Relaxed structures: Im-3m Ta(110) on Pnma P2O5(100)

9 cells of Ta(110) on 2 of P2O5(100), with [1-1-1] along [011]; the film is strained by +1.5% and −1.1% in the plane and −0.3% along its normal. The learned potential PET-MAD placed the film on the substrate, for up to three pairs of terminations. DFT then relaxed up to 6 Å on each side of the interface, with the rest of the substrate held and the rest of the film rigid, and the same atoms of each slab alone.

The interface (O80P32Ta45), relaxed in r2SCAN+rVV10:
157
Lattice="4.8876 7.0947 0 -4.8876 7.0947 0 0 0 44.8" pbc="T T F"
O -1.237 6.561 7.2
O 3.651 6.561 7.2
P -1.222 5.934 8.494
P 3.666 5.934 8.494
O -2.437 4.96 8.793
O 0.006 4.971 8.776
O 2.451 4.96 8.793
O 0.006 12.065 8.776
O -1.222 2.228 8.9
O -1.222 9.322 8.9
P 1.223 4.912 9.783
O -1.22 6.874 9.778
O 3.667 6.874 9.778
P 1.223 12.006 9.783
P -1.223 8.434 10.037
P 3.665 8.434 10.037
O 1.217 3.374 10.134
O 1.217 10.468 10.134
O -3.668 5.878 10.858
O 1.219 5.878 10.858
O 0.008 1.429 11.027
O -2.454 8.523 11.026
O 0.008 8.523 11.027
O 2.433 8.523 11.026
P 1.22 2.371 11.345
P 1.22 9.466 11.345
O -1.222 4.155 11.695
O -1.222 11.25 11.695
O 1.221 2.894 12.701
O 1.221 9.989 12.701
P -1.221 4.648 13.064
P -1.221 11.743 13.064
O -2.437 5.58 13.411
O -0.007 5.58 13.411
O 2.451 5.58 13.411
O -0.007 12.675 13.411
O -1.222 8.222 13.495
O 3.666 8.222 13.495
O -1.222 3.616 14.243
O -1.222 10.711 14.243
P -3.666 5.626 14.392
P 1.222 5.626 14.392
P -1.222 2.079 14.576
P -1.222 9.174 14.576
O -3.666 7.163 14.725
O 1.222 7.163 14.725
O 1.222 4.675 15.473
O 1.222 11.77 15.473
O 0.007 2.033 15.556
O -2.451 9.127 15.556
O 0.007 9.127 15.556
O 2.436 9.127 15.556
P -3.666 8.202 15.896
P 1.222 8.202 15.896
O -1.222 6.475 16.224
O 3.666 6.475 16.224
O -3.666 7.714 17.266
O 1.222 7.714 17.266
P -1.222 5.988 17.594
P 3.666 5.988 17.594
O -2.437 5.062 17.935
O -0.007 5.062 17.935
O 2.451 5.062 17.935
O -0.007 12.157 17.935
O -1.222 2.42 18.018
O -1.222 9.515 18.018
O -1.222 7.026 18.766
O 3.666 7.026 18.766
P 1.222 5.016 18.915
P 1.222 12.111 18.915
P -1.222 8.563 19.099
P 3.666 8.563 19.099
O 1.222 3.479 19.248
O 1.222 10.574 19.248
O -3.666 5.967 19.996
O 1.222 5.967 19.996
O 0.007 1.515 20.079
O -2.451 8.61 20.079
O 0.007 8.61 20.079
O 2.437 8.61 20.079
P 1.222 2.446 20.428
P 1.222 9.54 20.427
O -1.181 4.14 20.805
O -1.255 11.289 20.75
O 1.228 2.935 21.799
O 1.217 10.04 21.794
P -1.247 11.814 22.108
P -1.192 4.681 22.157
O -2.426 5.607 22.433
O 2.451 5.688 22.448
O -0.012 12.731 22.41
O -0.009 5.662 22.483
O -1.214 8.296 22.598
O 3.668 8.301 22.648
O -1.282 10.807 23.312
O -1.173 3.698 23.389
P -3.671 5.711 23.401
P 1.234 5.745 23.461
O -3.658 7.285 23.626
P -1.194 2.159 23.735
O 1.227 7.308 23.74
P -1.226 9.274 23.66
O 1.198 11.922 24.54
O 1.258 4.844 24.587
O 0.03 9.288 24.614
O 0.022 2.047 24.746
O -2.419 9.162 24.696
O 2.472 9.21 24.739
P -3.628 8.178 24.936
P 1.204 8.31 24.964
O -3.571 7.386 26.149
O 1.106 7.688 26.277
Ta -3.473 6.864 28.395
Ta 0.858 8.484 28.443
Ta -2.404 3.72 28.535
Ta -0.187 11.588 28.514
Ta 0.293 2.959 28.584
Ta 1.988 5.221 28.57
Ta -0.793 6.063 28.551
Ta 3.597 7.654 28.572
Ta -1.823 9.258 28.565
Ta 0.879 1.342 30.764
Ta 2.517 3.71 30.808
Ta -0.23 4.508 30.799
Ta -2.939 5.298 30.792
Ta 4.145 6.078 30.784
Ta 1.407 6.87 30.752
Ta -1.305 7.654 30.792
Ta 3.029 9.23 30.789
Ta 0.327 10.024 30.804
Ta 0.328 2.925 33.092
Ta -2.387 3.713 33.092
Ta 1.957 5.29 33.092
Ta -0.758 6.078 33.092
Ta -3.473 6.866 33.092
Ta 3.586 7.655 33.092
Ta 0.871 8.443 33.092
Ta -1.844 9.231 33.092
Ta -0.215 11.596 33.092
Ta 0.875 1.348 35.45
Ta 2.504 3.713 35.45
Ta -0.211 4.501 35.45
Ta -2.927 5.29 35.45
Ta 4.133 6.078 35.45
Ta 1.418 6.866 35.45
Ta -1.298 7.655 35.45
Ta 3.047 9.231 35.45
Ta 0.332 10.02 35.45
Ta 0.338 2.925 37.647
Ta -2.377 3.713 37.647
Ta 1.967 5.29 37.647
Ta -0.748 6.078 37.647
Ta -3.463 6.867 37.647
Ta 3.596 7.655 37.647
Ta 0.881 8.443 37.647
Ta -1.834 9.232 37.647
Ta -0.205 11.597 37.647

The strained slab of Im-3m Ta(110) alone (Ta45), relaxed in r2SCAN+rVV10:
45
Lattice="4.8876 7.0947 0 -4.8876 7.0947 0 0 0 22.4" pbc="T T F"
Ta 0.317 2.918 6.642
Ta -2.399 3.707 6.642
Ta 1.946 5.283 6.642
Ta -0.769 6.072 6.642
Ta -3.485 6.86 6.642
Ta 3.575 7.648 6.642
Ta 0.86 8.437 6.642
Ta -1.855 9.225 6.642
Ta -0.226 11.59 6.642
Ta 0.859 1.341 8.892
Ta 2.488 3.706 8.892
Ta -0.228 4.495 8.892
Ta -2.943 5.283 8.892
Ta 4.117 6.071 8.892
Ta 1.402 6.859 8.892
Ta -1.314 7.648 8.892
Ta 3.031 9.225 8.892
Ta 0.316 10.013 8.892
Ta 0.315 2.918 11.201
Ta -2.4 3.706 11.201
Ta 1.945 5.283 11.201
Ta -0.771 6.071 11.201
Ta -3.486 6.86 11.201
Ta 3.574 7.648 11.201
Ta 0.858 8.436 11.201
Ta -1.857 9.225 11.201
Ta -0.228 11.589 11.201
Ta 0.862 1.342 13.558
Ta 2.491 3.707 13.558
Ta -0.224 4.495 13.558
Ta -2.939 5.283 13.558
Ta 4.121 6.071 13.558
Ta 1.405 6.86 13.558
Ta -1.31 7.648 13.558
Ta 3.034 9.225 13.558
Ta 0.319 10.013 13.558
Ta 0.326 2.919 15.755
Ta -2.39 3.707 15.755
Ta 1.955 5.284 15.755
Ta -0.761 6.072 15.755
Ta -3.476 6.86 15.755
Ta 3.584 7.648 15.755
Ta 0.869 8.437 15.755
Ta -1.847 9.225 15.755
Ta -0.217 11.59 15.755
